Relaxed structures from a DFT study of interstitial Si at the C core of the basal 90° Shockley partial in SiC (P63mc)

They can include metastable forms and reference structures, such as a clean host or a free molecule. Learned potentials proposed many of the starting structures, and made any amorphous part.

The defect in the perfect supercell (C448Si449, charge -1, net moment 0.7 μB), relaxed in r2SCAN:
897
Lattice="18.6574 -20.1532 -1.5388 18.6574 20.1532 1.5388 0 0 12.3107" pbc="T T T"
Si 17.757 -17.625 0.002
C 17.763 -15.734 0.007
Si 15.988 -15.107 0
Si 21.336 -15.102 -0.004
C 15.99 -13.222 0.001
C 21.329 -13.214 0.003
Si 14.213 -12.593 0
Si 19.55 -12.591 0
Si 24.881 -12.592 0.001
C 14.215 -10.7 0.001
C 19.548 -10.697 0.001
C 24.879 -10.698 0.001
Si 10.661 -10.078 0
Si 15.993 -10.076 0.001
Si 21.325 -10.075 0.001
Si 26.655 -10.078 0
C 10.662 -8.19 0
C 15.992 -8.188 0
C 21.323 -8.187 0
C 26.652 -8.189 -0.001
Si 7.11 -7.562 -0.001
Si 12.439 -7.559 -0.001
Si 17.769 -7.558 0
Si 23.099 -7.558 -0.001
Si 28.429 -7.561 -0.003
C 7.113 -5.669 -0.002
C 12.44 -5.665 -0.001
C 17.768 -5.664 -0.002
C 23.097 -5.663 -0.003
C 28.425 -5.666 -0.004
Si 5.337 -5.047 -0.002
Si 10.663 -5.041 -0.001
Si 15.992 -5.04 -0.001
Si 21.321 -5.04 -0.002
Si 26.649 -5.041 -0.003
Si 31.976 -5.049 -0.007
C 5.343 -3.163 -0.001
C 10.666 -3.153 0
C 15.993 -3.152 -0.001
C 21.32 -3.152 -0.001
C 26.647 -3.152 -0.003
C 31.963 -3.156 -0.011
Si 3.569 -2.531 0
Si 8.89 -2.521 0
Si 14.217 -2.522 0
Si 19.544 -2.521 -0.001
Si 24.87 -2.521 -0.002
Si 30.189 -2.525 -0.007
C 35.27 -0.694 0.029
C 3.612 -0.648 -0.002
C 8.895 -0.626 0.001
C 14.219 -0.628 0
C 19.545 -0.627 0
C 24.869 -0.627 -0.001
C 30.173 -0.629 -0.007
Si 5.363 -0.002 0.002
Si 10.669 -0.002 0.001
Si 15.994 -0.004 0
Si 21.32 -0.003 0
C 15.095 -15.727 1.541
C 20.438 -15.715 1.542
Si 18.658 -15.104 1.542
C 13.323 -13.223 1.539
C 18.658 -13.219 1.541
C 23.994 -13.22 1.541
Si 16.881 -12.59 1.54
Si 22.216 -12.589 1.541
C 11.549 -10.701 1.539
C 16.881 -10.698 1.54
C 22.214 -10.696 1.541
Si 13.326 -10.076 1.54
Si 18.659 -10.075 1.54
Si 23.99 -10.075 1.54
C 7.998 -8.192 1.539
C 13.327 -8.189 1.539
C 18.657 -8.188 1.539
C 23.988 -8.187 1.538
C 29.316 -8.193 1.537
Si 9.774 -7.559 1.538
Si 15.104 -7.558 1.538
Si 20.434 -7.557 1.538
Si 25.764 -7.558 1.537
C 9.776 -5.665 1.538
C 15.104 -5.664 1.537
C 20.433 -5.663 1.537
C 25.762 -5.664 1.536
C 31.09 -5.67 1.535
Si 7.999 -5.041 1.537
Si 13.328 -5.041 1.538
Si 18.656 -5.04 1.537
Si 23.985 -5.04 1.536
Si 29.313 -5.044 1.535
C 8.003 -3.153 1.538
C 13.329 -3.153 1.538
C 18.657 -3.152 1.538
C 23.984 -3.152 1.537
C 29.308 -3.153 1.536
Si 6.227 -2.521 1.538
Si 11.554 -2.521 1.539
Si 16.881 -2.521 1.538
Si 22.208 -2.521 1.538
Si 27.532 -2.522 1.537
Si 32.833 -2.549 1.541
C 6.239 -0.625 1.544
C 11.556 -0.627 1.54
C 16.882 -0.627 1.539
C 22.208 -0.627 1.539
C 27.527 -0.627 1.539
Si 8.01 -0.001 1.542
Si 13.332 -0.004 1.539
Si 18.658 -0.003 1.539
Si 23.983 -0.003 1.538
Si 29.299 -0.003 1.54
Si 2.701 0.082 1.468
Si 34.416 0.082 1.521
C 8.009 1.889 1.54
C 13.332 1.885 1.538
C 18.658 1.884 1.538
C 23.984 1.886 1.538
C 29.309 1.886 1.539
C 34.614 1.917 1.541
Si 9.782 2.517 1.539
Si 15.107 2.515 1.538
Si 20.434 2.515 1.538
Si 25.76 2.517 1.538
Si 31.083 2.521 1.538
C 4.462 4.434 1.539
C 9.779 4.412 1.538
C 15.106 4.409 1.537
C 20.434 4.41 1.536
C 25.762 4.411 1.537
C 31.09 4.415 1.537
Si 8.003 5.038 1.538
Si 13.329 5.033 1.537
Si 18.657 5.032 1.537
Si 23.986 5.035 1.537
Si 29.313 5.038 1.537
C 8 6.927 1.539
C 13.328 6.921 1.538
C 18.658 6.92 1.537
C 23.988 6.923 1.538
C 29.316 6.926 1.538
Si 16.881 7.55 1.537
Si 11.551 7.553 1.538
Si 22.211 7.552 1.537
Si 27.54 7.556 1.538
C 11.549 9.447 1.538
C 16.881 9.443 1.537
C 22.213 9.445 1.538
C 27.542 9.45 1.539
Si 13.325 10.067 1.538
Si 18.658 10.066 1.537
Si 23.989 10.072 1.538
C 13.321 11.954 1.536
C 18.657 11.952 1.536
C 23.991 11.959 1.537
Si 15.098 12.576 1.532
Si 20.437 12.582 1.537
C 15.091 14.464 1.526
C 20.439 14.471 1.536
Si 18.658 15.078 1.519
C 18.659 16.953 1.489
Si 16.813 17.527 1.543
C 18.672 -18.224 1.555
Si 20.472 -17.597 1.551
C 32.749 -0.64 1.565
C 2.712 1.954 1.575
Si 4.477 2.544 1.551
Si 18.738 -20.056 1.693
C 0.944 -0.641 1.665
Si 17.824 19.15 2.853
C 35.553 -0.604 3.015
Si 17.768 -17.608 3.099
C 17.766 -15.725 3.083
Si 15.988 -15.105 3.081
Si 21.329 -15.105 3.081
C 15.991 -13.221 3.079
C 21.327 -13.219 3.081
Si 14.213 -12.592 3.078
Si 19.549 -12.591 3.08
Si 24.881 -12.593 3.079
C 14.215 -10.699 3.079
C 19.548 -10.697 3.079
C 24.879 -10.699 3.079
Si 10.661 -10.077 3.078
Si 15.993 -10.076 3.079
Si 21.325 -10.075 3.079
Si 26.655 -10.078 3.078
C 10.662 -8.19 3.078
C 15.992 -8.188 3.078
C 21.322 -8.187 3.078
C 26.652 -8.19 3.076
Si 7.109 -7.56 3.077
Si 12.439 -7.559 3.077
Si 17.769 -7.558 3.077
Si 23.099 -7.558 3.077
Si 28.428 -7.561 3.076
C 7.11 -5.665 3.076
C 12.44 -5.665 3.076
C 17.768 -5.664 3.076
C 23.097 -5.663 3.075
C 28.425 -5.666 3.074
Si 31.975 -5.052 3.078
Si 5.332 -5.039 3.075
Si 10.663 -5.041 3.077
Si 15.992 -5.04 3.076
Si 21.32 -5.04 3.076
Si 26.649 -5.041 3.075
C 10.666 -3.153 3.078
C 15.993 -3.152 3.077
C 21.32 -3.152 3.076
C 26.646 -3.152 3.076
C 31.961 -3.16 3.084
C 5.334 -3.15 3.075
Si 3.557 -2.507 3.069
Si 8.889 -2.521 3.077
Si 14.217 -2.522 3.077
Si 19.544 -2.521 3.077
Si 24.87 -2.521 3.076
Si 30.187 -2.526 3.082
C 3.562 -0.609 3.06
C 8.896 -0.626 3.08
C 14.219 -0.628 3.078
C 19.545 -0.627 3.078
C 24.869 -0.627 3.078
C 30.166 -0.629 3.091
Si 5.341 0.002 3.077
Si 10.669 -0.002 3.079
Si 15.994 -0.004 3.078
Si 21.32 -0.003 3.077
Si 26.642 -0.002 3.079
Si 31.922 0.003 3.103
C 5.354 1.893 3.084
C 10.67 1.886 3.078
C 15.995 1.884 3.077
C 21.321 1.885 3.077
C 26.647 1.886 3.077
C 31.965 1.892 3.084
Si 7.123 2.519 3.081
Si 12.444 2.516 3.077
Si 17.77 2.515 3.077
Si 23.096 2.517 3.076
Si 28.421 2.519 3.078
Si 33.735 2.542 3.09
C 7.117 4.416 3.079
C 12.442 4.41 3.076
C 17.77 4.409 3.075
C 23.098 4.411 3.075
C 28.426 4.413 3.076
Si 5.342 5.045 3.079
Si 10.666 5.035 3.077
Si 15.993 5.032 3.076
Si 21.322 5.034 3.075
Si 26.649 5.036 3.076
Si 31.975 5.044 3.078
C 10.664 6.923 3.077
C 15.993 6.92 3.076
C 21.323 6.921 3.076
C 26.652 6.924 3.077
Si 8.887 7.556 3.078
Si 14.216 7.551 3.076
Si 19.546 7.551 3.076
Si 24.875 7.555 3.077
Si 30.204 7.559 3.078
C 14.214 9.444 3.077
C 19.547 9.443 3.077
C 24.877 9.448 3.078
C 8.885 9.451 3.078
Si 10.661 10.072 3.077
Si 15.992 10.065 3.076
Si 21.325 10.067 3.077
Si 26.653 10.074 3.078
C 15.989 11.951 3.075
C 21.326 11.952 3.076
Si 12.436 12.588 3.075
Si 17.768 12.58 3.075
Si 23.103 12.588 3.076
C 17.764 14.473 3.074
C 23.106 14.48 3.075
Si 15.967 15.064 3.08
Si 21.33 15.098 3.074
C 15.92 16.924 3.081
C 21.33 16.985 3.074
Si 19.523 17.533 3.092
Si 16.908 17.585 4.547
C 18.66 -18.261 4.625
Si 20.443 -17.631 4.623
C 15.099 -15.735 4.617
C 20.437 -15.735 4.617
Si 18.661 -15.109 4.622
C 13.325 -13.225 4.617
C 18.659 -13.222 4.619
C 23.992 -13.225 4.617
Si 16.882 -12.592 4.618
Si 22.216 -12.591 4.619
C 11.55 -10.701 4.617
C 16.882 -10.699 4.618
C 22.214 -10.698 4.618
Si 13.327 -10.076 4.617
Si 18.659 -10.075 4.618
Si 23.99 -10.075 4.617
C 7.997 -8.19 4.616
C 13.327 -8.189 4.616
C 18.657 -8.187 4.616
C 23.987 -8.188 4.616
C 29.316 -8.193 4.615
Si 9.773 -7.558 4.616
Si 15.104 -7.558 4.616
Si 20.434 -7.557 4.616
Si 25.763 -7.559 4.615
C 9.775 -5.665 4.615
C 15.104 -5.664 4.615
C 20.433 -5.663 4.614
C 25.761 -5.664 4.613
C 31.086 -5.671 4.615
Si 7.998 -5.04 4.615
Si 13.328 -5.041 4.615
Si 18.656 -5.04 4.615
Si 23.984 -5.04 4.614
Si 29.311 -5.045 4.615
C 8.001 -3.152 4.616
C 13.33 -3.153 4.616
C 18.657 -3.152 4.615
C 23.983 -3.152 4.615
C 29.305 -3.156 4.618
Si 6.224 -2.518 4.615
Si 11.554 -2.521 4.616
Si 16.881 -2.521 4.616
Si 22.207 -2.521 4.615
Si 27.531 -2.522 4.617
Si 32.876 -2.529 4.606
C 6.231 -0.624 4.618
C 11.558 -0.627 4.617
C 16.882 -0.627 4.617
C 22.207 -0.627 4.616
C 27.524 -0.627 4.622
C 32.875 -0.624 4.604
Si 2.705 0.005 4.617
Si 8.007 -0.002 4.618
Si 13.332 -0.004 4.617
Si 18.658 -0.003 4.616
Si 23.982 -0.003 4.617
Si 29.295 -0.001 4.625
Si 34.639 0.028 4.619
C 2.676 1.894 4.625
C 8.009 1.887 4.62
C 13.333 1.885 4.616
C 18.658 1.884 4.616
C 23.984 1.886 4.616
C 29.307 1.888 4.619
C 34.647 1.905 4.615
Si 4.458 2.522 4.618
Si 9.783 2.517 4.618
Si 15.107 2.515 4.616
Si 20.434 2.515 4.615
Si 25.759 2.517 4.616
Si 31.081 2.523 4.622
C 4.448 4.418 4.616
C 9.779 4.412 4.616
C 15.106 4.409 4.615
C 20.434 4.41 4.614
C 25.761 4.412 4.614
C 31.088 4.416 4.617
Si 8.002 5.037 4.617
Si 13.329 5.033 4.615
Si 18.657 5.032 4.614
Si 23.985 5.035 4.614
Si 29.312 5.039 4.616
C 8 6.927 4.617
C 13.328 6.921 4.615
C 18.658 6.92 4.615
C 23.987 6.923 4.616
C 29.316 6.927 4.616
Si 16.881 7.55 4.615
Si 11.551 7.553 4.616
Si 22.211 7.553 4.616
Si 27.54 7.557 4.616
C 11.549 9.446 4.616
C 16.881 9.443 4.616
C 22.213 9.446 4.617
C 27.542 9.451 4.617
Si 13.325 10.067 4.616
Si 18.659 10.066 4.616
Si 23.989 10.072 4.617
C 13.321 11.953 4.615
C 18.658 11.953 4.616
C 23.99 11.959 4.617
Si 15.098 12.575 4.62
Si 20.439 12.581 4.615
C 15.09 14.461 4.623
C 20.442 14.471 4.614
Si 18.66 15.073 4.627
C 0.919 -0.636 4.674
C 18.68 16.944 4.659
Si 31.98 -5.044 6.15
C 31.98 -3.153 6.147
C 35.542 -0.625 6.138
Si 15.988 15.104 6.148
C 15.996 16.999 6.132
Si 17.772 -17.633 6.167
C 17.768 -15.737 6.158
Si 15.991 -15.112 6.156
Si 21.327 -15.112 6.158
C 15.992 -13.224 6.156
C 21.326 -13.222 6.156
Si 14.215 -12.594 6.156
Si 19.55 -12.591 6.157
Si 24.881 -12.594 6.155
C 14.216 -10.701 6.156
C 19.548 -10.698 6.157
C 24.879 -10.7 6.155
Si 10.662 -10.078 6.156
Si 15.993 -10.076 6.156
Si 21.325 -10.075 6.156
Si 26.655 -10.079 6.155
C 10.662 -8.19 6.155
C 15.992 -8.188 6.155
C 21.322 -8.187 6.155
C 26.651 -8.19 6.154
Si 7.109 -7.559 6.155
Si 12.439 -7.559 6.155
Si 17.769 -7.558 6.155
Si 23.099 -7.558 6.154
Si 28.427 -7.562 6.153
C 7.11 -5.665 6.154
C 12.44 -5.665 6.154
C 17.768 -5.664 6.154
C 23.096 -5.663 6.153
C 28.423 -5.668 6.152
Si 5.333 -5.04 6.154
Si 10.663 -5.04 6.154
Si 15.992 -5.04 6.154
Si 21.32 -5.04 6.153
Si 26.647 -5.042 6.153
C 5.338 -3.152 6.156
C 10.666 -3.153 6.155
C 15.993 -3.152 6.155
C 21.32 -3.152 6.154
C 26.644 -3.153 6.154
Si 3.563 -2.519 6.157
Si 8.89 -2.521 6.154
Si 14.217 -2.522 6.155
Si 19.544 -2.521 6.154
Si 24.869 -2.521 6.154
Si 30.201 -2.524 6.151
C 3.569 -0.624 6.162
C 8.897 -0.627 6.155
C 14.22 -0.628 6.156
C 19.544 -0.627 6.155
C 24.867 -0.627 6.156
C 30.202 -0.627 6.152
Si 0.007 0.004 6.191
Si 5.346 0 6.159
Si 10.67 -0.003 6.155
Si 15.994 -0.004 6.155
Si 21.319 -0.003 6.155
Si 26.64 -0.001 6.157
Si 31.98 -0.001 6.155
C 5.342 1.889 6.158
C 10.672 1.886 6.155
C 15.995 1.884 6.155
C 21.321 1.885 6.154
C 26.645 1.887 6.155
C 31.979 1.889 6.154
Si 7.118 2.519 6.156
Si 12.445 2.516 6.155
Si 17.77 2.515 6.154
Si 23.096 2.517 6.154
Si 28.42 2.52 6.156
Si 33.754 2.526 6.162
C 7.113 4.414 6.155
C 12.443 4.41 6.154
C 17.77 4.409 6.153
C 23.098 4.411 6.153
C 28.424 4.414 6.154
Si 5.336 5.039 6.156
Si 10.666 5.035 6.154
Si 15.993 5.032 6.154
Si 21.322 5.034 6.153
Si 26.648 5.037 6.154
Si 31.979 5.041 6.156
C 10.664 6.923 6.155
C 15.993 6.92 6.154
C 21.323 6.921 6.154
C 26.651 6.925 6.155
Si 8.888 7.556 6.155
Si 14.216 7.551 6.154
Si 19.546 7.551 6.154
Si 24.875 7.555 6.155
Si 30.205 7.558 6.155
C 14.215 9.444 6.155
C 19.548 9.444 6.155
C 24.877 9.449 6.156
C 8.886 9.45 6.156
Si 10.662 10.072 6.155
Si 15.992 10.063 6.155
Si 21.324 10.07 6.155
Si 26.653 10.075 6.156
C 15.99 11.948 6.155
C 21.325 11.957 6.155
Si 12.434 12.588 6.154
Si 17.766 12.579 6.157
Si 23.101 12.592 6.154
C 17.762 14.468 6.159
C 23.103 14.487 6.154
Si 21.327 15.111 6.151
C 21.336 17.004 6.155
Si 19.558 17.608 6.171
C 18.662 -18.265 7.707
Si 20.45 -17.624 7.695
C 15.099 -15.737 7.692
C 20.436 -15.73 7.695
Si 18.66 -15.108 7.696
C 13.325 -13.226 7.694
C 18.659 -13.221 7.695
C 23.993 -13.223 7.693
Si 16.882 -12.592 7.695
Si 22.216 -12.591 7.694
C 11.55 -10.702 7.695
C 16.882 -10.699 7.695
C 22.214 -10.697 7.694
Si 13.327 -10.077 7.695
Si 18.659 -10.075 7.696
Si 23.99 -10.075 7.694
C 7.997 -8.191 7.693
C 13.327 -8.189 7.694
C 18.657 -8.188 7.694
C 23.987 -8.188 7.693
C 29.316 -8.193 7.692
Si 9.774 -7.559 7.694
Si 15.104 -7.558 7.694
Si 20.434 -7.557 7.694
Si 25.763 -7.559 7.693
C 9.775 -5.665 7.693
C 15.104 -5.664 7.693
C 20.433 -5.663 7.692
C 25.76 -5.665 7.691
C 31.088 -5.668 7.687
Si 7.999 -5.04 7.693
Si 13.328 -5.041 7.693
Si 18.656 -5.04 7.693
Si 23.984 -5.041 7.692
Si 29.312 -5.043 7.689
C 8.003 -3.153 7.693
C 13.33 -3.153 7.694
C 18.657 -3.152 7.693
C 23.982 -3.152 7.692
C 29.31 -3.154 7.688
Si 6.228 -2.519 7.694
Si 11.554 -2.521 7.694
Si 16.881 -2.521 7.694
Si 22.207 -2.521 7.693
Si 27.534 -2.521 7.69
Si 32.868 -2.526 7.688
C 0.893 -0.627 7.712
C 6.239 -0.625 7.693
C 11.558 -0.627 7.694
C 16.882 -0.627 7.695
C 22.206 -0.627 7.694
C 27.533 -0.626 7.691
C 32.868 -0.627 7.69
Si 2.679 0 7.706
Si 8.01 -0.002 7.693
Si 13.332 -0.004 7.694
Si 18.657 -0.004 7.694
Si 23.981 -0.002 7.694
Si 29.309 -0.002 7.69
Si 34.645 -0.002 7.693
C 2.672 1.889 7.695
C 8.01 1.887 7.693
C 13.333 1.885 7.694
C 18.658 1.884 7.693
C 23.983 1.886 7.693
C 29.311 1.887 7.692
C 34.649 1.887 7.694
Si 4.452 2.519 7.697
Si 9.783 2.517 7.693
Si 15.107 2.515 7.693
Si 20.434 2.515 7.693
Si 25.759 2.517 7.693
Si 31.088 2.519 7.692
C 4.447 4.416 7.695
C 9.779 4.412 7.692
C 15.106 4.409 7.692
C 20.434 4.409 7.692
C 25.761 4.412 7.692
C 31.09 4.414 7.692
Si 8.002 5.037 7.693
Si 13.329 5.033 7.693
Si 18.657 5.032 7.692
Si 23.985 5.035 7.692
Si 29.313 5.038 7.692
C 8 6.926 7.693
C 13.328 6.921 7.693
C 18.658 6.92 7.693
C 23.987 6.923 7.693
C 29.317 6.926 7.694
Si 16.882 7.549 7.693
Si 11.552 7.553 7.693
Si 22.211 7.553 7.693
Si 27.54 7.557 7.694
C 11.551 9.448 7.694
C 16.883 9.442 7.693
C 22.213 9.447 7.694
C 27.542 9.451 7.694
Si 13.327 10.069 7.693
Si 18.66 10.067 7.694
Si 23.989 10.073 7.694
C 13.325 11.958 7.692
C 18.659 11.954 7.693
C 23.99 11.962 7.694
Si 15.102 12.587 7.691
Si 20.435 12.59 7.692
C 15.099 14.483 7.688
C 20.434 14.487 7.691
Si 18.654 15.105 7.692
C 18.657 16.997 7.699
Si 16.879 17.624 7.676
Si 17.76 -17.62 9.233
C 17.766 -15.728 9.231
Si 15.991 -15.107 9.23
Si 21.333 -15.107 9.235
C 15.991 -13.221 9.233
C 21.329 -13.218 9.231
Si 14.214 -12.593 9.233
Si 19.55 -12.593 9.235
Si 24.881 -12.592 9.232
C 14.215 -10.7 9.234
C 19.547 -10.699 9.235
C 24.879 -10.698 9.233
Si 10.662 -10.078 9.233
Si 15.993 -10.076 9.234
Si 21.325 -10.075 9.234
Si 26.655 -10.078 9.232
C 10.662 -8.19 9.232
C 15.992 -8.188 9.233
C 21.322 -8.187 9.232
C 26.652 -8.19 9.231
Si 7.109 -7.56 9.232
Si 12.439 -7.559 9.232
Si 17.769 -7.558 9.233
Si 23.099 -7.558 9.232
Si 28.428 -7.561 9.23
C 7.11 -5.666 9.231
C 12.44 -5.665 9.231
C 17.768 -5.664 9.231
C 23.096 -5.664 9.231
C 28.424 -5.666 9.228
Si 5.333 -5.04 9.232
Si 10.664 -5.041 9.232
Si 15.992 -5.04 9.232
Si 21.32 -5.04 9.231
Si 26.648 -5.041 9.229
Si 31.976 -5.047 9.224
C 5.34 -3.153 9.232
C 10.667 -3.153 9.232
C 15.993 -3.152 9.232
C 21.32 -3.152 9.232
C 26.646 -3.153 9.229
C 31.971 -3.157 9.222
Si 3.565 -2.513 9.234
Si 8.891 -2.521 9.232
Si 14.217 -2.522 9.233
Si 19.544 -2.521 9.232
Si 24.87 -2.521 9.23
Si 30.196 -2.524 9.225
C 3.583 -0.621 9.231
C 8.897 -0.627 9.232
C 14.219 -0.628 9.233
C 19.544 -0.627 9.233
C 24.869 -0.627 9.231
C 30.191 -0.628 9.226
C 35.532 -0.63 9.243
Si 5.35 0 9.23
Si 10.67 -0.003 9.233
Si 15.994 -0.004 9.233
Si 21.319 -0.003 9.233
Si 26.643 -0.002 9.229
Si 31.965 -0.002 9.224
C 5.352 1.89 9.23
C 10.67 1.886 9.232
C 15.995 1.884 9.232
C 21.321 1.885 9.232
C 26.647 1.887 9.231
C 31.975 1.888 9.229
Si 7.122 2.519 9.231
Si 12.444 2.516 9.232
Si 17.77 2.515 9.232
Si 23.096 2.517 9.232
Si 28.422 2.519 9.23
Si 33.752 2.521 9.228
C 7.116 4.415 9.231
C 12.442 4.41 9.231
C 17.77 4.409 9.231
C 23.098 4.411 9.231
C 28.425 4.413 9.23
Si 5.339 5.041 9.232
Si 10.666 5.035 9.231
Si 15.993 5.032 9.231
Si 21.322 5.033 9.231
Si 26.649 5.036 9.231
Si 31.98 5.039 9.231
C 10.664 6.923 9.232
C 15.993 6.92 9.232
C 21.323 6.921 9.232
C 26.652 6.924 9.232
Si 8.887 7.556 9.232
Si 14.216 7.551 9.232
Si 19.547 7.551 9.232
Si 24.875 7.555 9.232
Si 30.206 7.558 9.233
C 14.216 9.445 9.232
C 19.548 9.444 9.232
C 24.878 9.449 9.233
C 8.886 9.451 9.233
Si 10.662 10.072 9.232
Si 15.993 10.067 9.231
Si 21.324 10.072 9.232
Si 26.654 10.075 9.233
C 15.991 11.953 9.228
C 21.324 11.96 9.231
Si 12.435 12.59 9.229
Si 17.768 12.586 9.23
Si 23.1 12.594 9.232
C 17.764 14.479 9.228
C 23.101 14.488 9.231
Si 15.988 15.107 9.225
Si 21.323 15.114 9.232
C 15.989 17 9.221
C 21.326 17.003 9.233
Si 19.546 17.629 9.236
C 0.927 -0.665 10.72
C 2.704 1.919 10.746
C 18.649 -18.162 10.779
Si 20.484 -17.636 10.777
C 15.097 -15.728 10.768
C 20.456 -15.72 10.772
Si 18.671 -15.118 10.773
C 13.324 -13.224 10.771
C 18.659 -13.225 10.774
C 23.994 -13.218 10.771
Si 16.883 -12.594 10.772
Si 22.216 -12.59 10.772
C 11.55 -10.701 10.772
C 16.882 -10.7 10.773
C 22.214 -10.696 10.773
Si 13.326 -10.076 10.772
Si 18.659 -10.075 10.773
Si 23.99 -10.075 10.772
C 7.998 -8.192 10.77
C 13.327 -8.189 10.772
C 18.657 -8.188 10.772
C 23.988 -8.188 10.771
C 29.316 -8.193 10.769
Si 9.774 -7.559 10.771
Si 15.104 -7.558 10.771
Si 20.434 -7.557 10.771
Si 25.764 -7.559 10.77
C 9.776 -5.665 10.77
C 15.104 -5.664 10.77
C 20.433 -5.663 10.77
C 25.761 -5.664 10.768
C 31.088 -5.67 10.764
Si 8 -5.042 10.77
Si 13.328 -5.041 10.771
Si 18.656 -5.04 10.77
Si 23.985 -5.04 10.769
Si 29.312 -5.044 10.766
C 8.004 -3.154 10.771
C 13.33 -3.153 10.771
C 18.657 -3.152 10.771
C 23.984 -3.152 10.77
C 29.306 -3.155 10.764
Si 6.228 -2.521 10.772
Si 11.554 -2.521 10.772
Si 16.881 -2.521 10.771
Si 22.208 -2.521 10.771
Si 27.532 -2.522 10.767
Si 32.856 -2.527 10.761
C 6.24 -0.625 10.769
C 11.557 -0.627 10.772
C 16.882 -0.627 10.772
C 22.208 -0.627 10.771
C 27.527 -0.627 10.768
C 32.842 -0.627 10.76
Si 2.705 0.021 10.794
Si 8.01 -0.001 10.77
Si 13.332 -0.004 10.772
Si 18.658 -0.003 10.772
Si 23.983 -0.003 10.771
Si 29.299 -0.003 10.763
Si 34.617 0.011 10.76
C 8.009 1.888 10.771
C 13.332 1.885 10.771
C 18.658 1.884 10.771
C 23.984 1.886 10.771
C 29.309 1.886 10.768
C 34.64 1.895 10.77
Si 4.467 2.532 10.764
Si 9.782 2.517 10.771
Si 15.107 2.515 10.771
Si 20.434 2.515 10.771
Si 25.76 2.517 10.77
Si 31.084 2.519 10.766
C 4.457 4.426 10.772
C 9.78 4.412 10.77
C 15.106 4.409 10.77
C 20.434 4.409 10.77
C 25.762 4.412 10.77
C 31.09 4.414 10.769
Si 8.003 5.037 10.77
Si 13.329 5.033 10.77
Si 18.657 5.032 10.77
Si 23.985 5.035 10.77
Si 29.313 5.037 10.769
C 8 6.927 10.771
C 13.328 6.921 10.77
C 18.658 6.92 10.77
C 23.988 6.923 10.771
C 29.317 6.926 10.771
Si 16.881 7.55 10.77
Si 11.551 7.553 10.771
Si 22.211 7.553 10.77
Si 27.54 7.556 10.771
C 11.55 9.447 10.771
C 16.882 9.443 10.77
C 22.213 9.447 10.771
C 27.543 9.45 10.772
Si 13.326 10.068 10.77
Si 18.659 10.067 10.77
Si 23.989 10.073 10.771
C 13.322 11.956 10.768
C 18.658 11.954 10.768
C 23.99 11.961 10.77
Si 15.099 12.581 10.764
Si 20.435 12.589 10.77
C 15.092 14.472 10.756
C 20.433 14.484 10.77
Si 18.653 15.102 10.767
C 18.652 16.989 10.762
Si 16.875 17.621 10.769
Si 18.655 20.149 10.784
Si 26.643 -0.002 12.309
Si 31.935 -0.003 12.292
Si 0.711 0.305 12.263
C 5.346 1.893 12.312
C 10.67 1.886 12.31
C 15.995 1.884 12.31
C 21.321 1.885 12.31
C 26.647 1.886 12.309
C 31.97 1.888 12.307
Si 7.12 2.521 12.31
Si 12.444 2.516 12.31
Si 17.77 2.515 12.31
Si 23.097 2.516 12.309
Si 28.422 2.518 12.308
Si 33.741 2.539 12.295
C 7.118 4.417 12.309
C 12.442 4.41 12.309
C 17.77 4.409 12.309
C 23.098 4.41 12.308
C 28.426 4.412 12.308
Si 5.344 5.049 12.309
Si 10.666 5.035 12.309
Si 15.993 5.032 12.309
Si 21.322 5.034 12.308
Si 26.649 5.036 12.308
Si 31.977 5.043 12.308
C 10.664 6.923 12.31
C 15.993 6.92 12.309
C 21.323 6.921 12.309
C 26.652 6.924 12.31
Si 8.887 7.556 12.31
Si 14.215 7.55 12.309
Si 19.546 7.551 12.309
Si 24.875 7.555 12.309
Si 30.204 7.559 12.31
C 14.214 9.443 12.309
C 19.547 9.444 12.309
C 24.878 9.448 12.31
C 8.885 9.451 12.311
Si 10.661 10.072 12.31
Si 15.991 10.064 12.308
Si 21.324 10.069 12.309
Si 26.654 10.074 12.31
C 15.988 11.948 12.305
C 21.325 11.956 12.308
Si 12.435 12.588 12.307
Si 17.765 12.577 12.305
Si 23.101 12.591 12.309
C 17.757 14.466 12.298
C 23.103 14.483 12.308
Si 15.978 15.084 12.294
Si 21.326 15.108 12.309
C 15.963 16.965 12.281
C 21.334 16.995 12.308
Si 19.552 17.606 12.296
